Relaxed structures from a DFT study of rutile TiO2 with 2 Al for Ti and 1 O vacancy in 16 formula units; lowest arrangement found, (101) film strained 50% of the way to the lattice of RuO2

They can include metastable forms, forms that only their symmetry keeps from distorting, and reference structures, such as a clean host or a free molecule. Many lattices were held, and may come from another functional. Learned potentials proposed many of the starting structures, and made any amorphous part.

A crystal, started in the rutile structure (2 Al, 31 O and 14 Ti atoms), relaxed in PBEsol while clamped as a (101) film:
47
Lattice="4.7685 4.564 5.8001 4.5003 4.5684 -5.9518 -4.6801 4.4819 -5.8005" pbc="T T T"
O 0.726 8.151 -10.275
O 1.392 10.479 -8.859
Ti 0.071 9.199 -8.765
Ti 2.487 11.562 -7.598
Ti 2.219 6.779 -7.414
Al -2.41 6.723 -7.266
O 0.878 8.237 -7.296
O 1.342 5.895 -5.899
O 3.163 7.668 -5.934
Ti -0.274 8.812 -5.874
Ti -4.566 4.572 -5.805
O -3.25 5.838 -5.823
Ti 2.283 6.776 -4.483
O 0.941 8.235 -4.495
O 5.475 8.17 -4.502
O 3.672 9.983 -4.467
O 0.848 3.572 -4.427
O -0.936 5.409 -4.394
O 3.676 5.432 -4.44
Al -2.347 6.72 -4.413
Ti 2.568 11.566 -4.238
Ti 4.613 9.065 -3.064
Ti -0.023 4.502 -2.991
O 1.41 5.89 -2.964
O 3.197 7.701 -2.994
Ti 0.205 9.2 -3
O 6.048 10.455 -3.035
O -1.438 3.135 -2.921
O 1.529 10.475 -2.94
O 3.229 3.246 -2.829
O 5.551 8.142 -1.551
O 0.912 3.601 -1.488
O 3.818 5.507 -1.469
Ti 2.32 6.806 -1.539
O 0.926 8.148 -1.512
O 3.764 9.978 -1.525
O -0.897 5.412 -1.441
O 3.142 3.103 -0.053
Ti 0.088 4.452 -0.051
O 3.229 7.729 -0.058
O 7.807 7.696 -0.129
Ti 4.635 9.104 -0.125
O 1.489 5.879 -0.023
O 3.891 5.512 1.345
Ti 2.387 6.804 1.396
O 3.353 3.244 2.72
O 3.877 5.43 4.322

A crystal, started in the rutile structure (2 Al, 31 O and 14 Ti atoms), relaxed in r2SCAN+rVV10 while clamped as a (101) film:
47
Lattice="4.7519 4.5567 5.8132 4.4961 4.5612 -5.969 -4.6661 4.4776 -5.8132" pbc="T T T"
O 0.731 8.138 -10.308
O 1.393 10.465 -8.904
Ti 0.077 9.189 -8.794
Ti 2.485 11.546 -7.624
Ti 2.22 6.769 -7.408
Al -2.398 6.717 -7.287
O 0.886 8.231 -7.321
O 3.166 7.651 -5.954
Ti -0.134 4.539 -5.9
O 1.34 5.89 -5.921
Ti -0.268 8.801 -5.894
Ti -4.551 4.567 -5.823
O -3.236 5.836 -5.844
O 3.669 5.422 -4.462
Ti 2.283 6.768 -4.47
O 0.947 8.229 -4.513
O 5.472 8.156 -4.521
O 3.665 9.965 -4.49
O 0.847 3.568 -4.449
O -0.934 5.407 -4.412
Al -2.338 6.715 -4.432
Ti 2.561 11.547 -4.258
O 6.035 10.439 -3.051
Ti -0.021 4.494 -2.957
O 1.408 5.881 -2.977
O 3.192 7.688 -3.008
Ti 4.603 9.052 -3.032
Ti 0.204 9.189 -3.011
O -1.433 3.13 -2.932
O 1.525 10.463 -2.941
O 3.221 3.237 -2.843
O 5.535 8.126 -1.567
O 0.913 3.597 -1.497
O -0.9 5.402 -1.456
O 3.815 5.503 -1.481
Ti 2.315 6.796 -1.518
O 0.923 8.135 -1.523
O 3.755 9.966 -1.537
O 3.136 3.097 -0.061
O 3.215 7.723 -0.063
O 7.793 7.687 -0.14
Ti 0.094 4.439 -0.011
O 1.486 5.869 -0.03
O 3.882 5.507 1.339
Ti 2.38 6.795 1.424
O 3.341 3.236 2.717
O 3.861 5.42 4.324

A crystal, started in the rutile structure (2 Al, 31 O and 14 Ti atoms), relaxed in LDA while clamped as a (101) film:
47
Lattice="4.7229 4.5214 5.7569 4.4584 4.5256 -5.9121 -4.6402 4.4449 -5.7569" pbc="T T T"
O 0.712 8.072 -10.209
O 1.376 10.384 -8.802
Ti 0.061 9.112 -8.712
Ti 2.459 11.459 -7.555
Ti 2.195 6.721 -7.337
Al -2.392 6.664 -7.218
O 0.869 8.162 -7.25
O 1.326 5.838 -5.863
O 3.132 7.598 -5.898
Ti -4.538 4.524 -5.767
Ti -0.13 4.503 -5.841
O -3.226 5.784 -5.787
Ti -0.271 8.742 -5.838
O 5.424 8.09 -4.477
O 0.932 8.161 -4.472
O 0.839 3.54 -4.408
O -0.932 5.365 -4.368
O 3.638 5.382 -4.416
Al -2.33 6.662 -4.388
Ti 2.26 6.72 -4.426
O 3.636 9.894 -4.45
Ti 2.539 11.461 -4.215
O 3.164 7.634 -2.98
Ti 4.57 8.985 -3.001
Ti 0.193 9.112 -2.98
O 5.988 10.355 -3.022
O -1.428 3.111 -2.905
Ti -0.021 4.462 -2.926
O 1.393 5.834 -2.948
O 1.512 10.382 -2.929
O 3.202 3.221 -2.811
O 5.496 8.063 -1.553
O 0.9 3.567 -1.486
O 3.783 5.464 -1.468
Ti 2.3 6.744 -1.503
O 0.911 8.071 -1.51
O 3.726 9.888 -1.523
O -0.895 5.366 -1.439
O 3.113 3.078 -0.061
O 7.738 7.632 -0.141
O 3.193 7.662 -0.064
Ti 0.089 4.414 -0.008
O 1.471 5.822 -0.029
O 3.854 5.469 1.327
Ti 2.367 6.743 1.411
O 3.325 3.22 2.685
O 3.838 5.381 4.28
